Relaxed point defects in RhScO3 (Ibca)

Each is one defect in a periodic cell, named by the atoms that it adds and removes. Nearby atoms may have rearranged, and its site needn't be the most stable one. Unless it was free, the lattice is the bulk crystal's, which may come from another functional.

Mg in place of one Sc atom (MgO48Rh16Sc15, charge -1), loosely relaxed in r2SCAN:
80
Lattice="9.5318 0 0 0 0 -9.6106 0 9.9309 0" pbc="T T T"
Sc 7.148 0.362 -9.608
Sc 2.383 4.607 -9.608
Sc 7.153 5.33 -9.607
Sc 2.382 9.568 -9.607
Sc 4.766 2.484 -9.205
Sc 0.001 7.452 -9.193
O 3.235 1.151 -8.492
O 8.538 1.56 -8.472
O 0.993 3.409 -8.47
O 6.3 3.816 -8.489
O 1.525 6.115 -8.482
O 5.766 6.532 -8.464
O 3.77 8.366 -8.464
O 8.006 8.785 -8.481
O 5.887 1.09 -8.126
O 3.644 3.876 -8.126
O 8.404 6.055 -8.114
O 1.131 8.848 -8.113
Rh 4.405 0.004 -7.206
Rh 9.183 0.032 -7.193
Rh 2.361 2.484 -7.208
Rh 7.173 2.478 -7.203
Rh 0.35 4.939 -7.19
Rh 5.124 4.965 -7.208
Rh 2.384 7.448 -7.207
Rh 7.152 7.451 -7.204
O 1.087 1.156 -6.282
O 8.447 3.812 -6.283
O 3.643 6.057 -6.291
O 5.888 8.838 -6.294
O 3.756 1.569 -5.954
O 5.78 3.399 -5.955
O 8.001 1.154 -5.935
O 1.533 3.809 -5.937
O 6.301 6.112 -5.928
O 0.998 6.527 -5.949
O 8.535 8.373 -5.948
O 3.233 8.784 -5.926
Mg 0.002 2.485 -5.161
Sc 4.767 7.448 -5.206
Sc 2.335 0.389 -4.825
Sc 7.201 4.578 -4.825
Sc 2.366 5.301 -4.82
Sc 7.164 9.596 -4.82
Sc 4.767 2.486 -4.409
Sc 0.001 7.45 -4.4
O 6.291 1.163 -3.683
O 0.975 1.548 -3.655
O 8.563 3.422 -3.653
O 3.242 3.805 -3.68
O 8.005 6.123 -3.682
O 3.767 6.521 -3.665
O 5.762 8.381 -3.664
O 1.531 8.776 -3.681
O 3.636 1.092 -3.331
O 5.899 3.881 -3.331
O 1.126 6.052 -3.321
O 8.407 8.846 -3.318
Rh 0.354 0.009 -2.408
Rh 5.117 0.008 -2.409
Rh 2.37 2.469 -2.413
Rh 7.165 2.497 -2.418
Rh 4.419 4.964 -2.411
Rh 9.18 4.961 -2.405
Rh 2.385 7.442 -2.405
Rh 7.145 7.453 -2.41
O 8.403 1.1 -1.492
O 1.129 3.865 -1.493
O 5.892 6.061 -1.491
O 3.644 8.838 -1.492
O 1.526 1.146 -1.122
O 5.768 1.57 -1.149
O 3.766 3.401 -1.149
O 8.007 3.82 -1.122
O 3.243 6.115 -1.124
O 8.517 6.553 -1.133
O 1.017 8.347 -1.133
O 6.292 8.782 -1.125
Sc 0.001 2.483 -0.411
Sc 4.768 7.449 -0.407

Mg in place of one Sc atom (MgO48Rh16Sc15, atomic moments summing to 1 μB), loosely relaxed in r2SCAN:
80
Lattice="9.5318 0 0 0 0 -9.6106 0 9.9309 0" pbc="T T T"
Sc 7.15 0.358 -9.606
Sc 2.393 4.611 -9.607
Sc 4.769 2.483 -9.211
Sc 0.002 7.451 -9.201
O 3.239 1.151 -8.492
O 8.543 1.557 -8.466
O 0.996 3.415 -8.46
O 6.304 3.812 -8.486
O 1.524 6.116 -8.48
O 5.77 6.526 -8.464
O 3.772 8.366 -8.463
O 8.014 8.783 -8.484
O 5.89 1.093 -8.124
O 3.648 3.873 -8.129
O 8.409 6.053 -8.121
O 1.132 8.842 -8.118
Rh 4.412 0.004 -7.207
Rh 9.19 0.027 -7.194
Rh 2.364 2.484 -7.208
Rh 7.174 2.478 -7.204
Rh 0.35 4.934 -7.196
Rh 5.128 4.965 -7.211
Rh 2.389 7.445 -7.211
Rh 7.154 7.45 -7.21
O 1.092 1.151 -6.283
O 8.452 3.809 -6.288
O 3.647 6.056 -6.295
O 5.89 8.833 -6.296
O 3.757 1.561 -5.964
O 5.783 3.398 -5.96
O 0.999 6.519 -5.963
O 8.538 8.376 -5.96
O 8.006 1.154 -5.944
O 1.53 3.806 -5.939
O 6.306 6.11 -5.932
O 3.238 8.781 -5.937
Mg 0.007 2.48 -5.167
Sc 4.774 7.443 -5.206
Sc 2.339 0.38 -4.831
Sc 7.201 4.577 -4.829
Sc 2.37 5.297 -4.825
Sc 7.165 9.597 -4.827
Sc 4.769 2.482 -4.415
Sc 0.001 7.445 -4.41
O 6.294 1.162 -3.681
O 3.247 3.804 -3.682
O 8.01 6.118 -3.683
O 3.769 6.515 -3.66
O 5.767 8.382 -3.659
O 1.528 8.773 -3.685
O 0.973 1.538 -3.639
O 8.573 3.419 -3.641
O 3.634 1.091 -3.334
O 5.904 3.875 -3.332
O 1.125 6.049 -3.324
O 8.413 8.846 -3.327
Rh 0.351 0.008 -2.41
Rh 5.117 0.006 -2.412
Rh 2.37 2.474 -2.42
Rh 7.169 2.492 -2.418
Rh 4.424 4.958 -2.412
Rh 9.188 4.953 -2.411
Rh 2.388 7.444 -2.411
Rh 7.153 7.454 -2.409
O 8.412 1.094 -1.492
O 1.13 3.868 -1.488
O 5.897 6.062 -1.497
O 3.644 8.835 -1.495
O 5.775 1.571 -1.158
O 3.762 3.396 -1.159
O 8.53 6.534 -1.151
O 1.011 8.361 -1.153
O 1.526 1.149 -1.128
O 8.013 3.815 -1.127
O 3.246 6.116 -1.132
O 6.295 8.782 -1.13
Sc 0.004 2.483 -0.405
Sc 4.772 7.449 -0.407
Sc 7.154 5.324 0.001
Sc 2.387 9.571 0.001
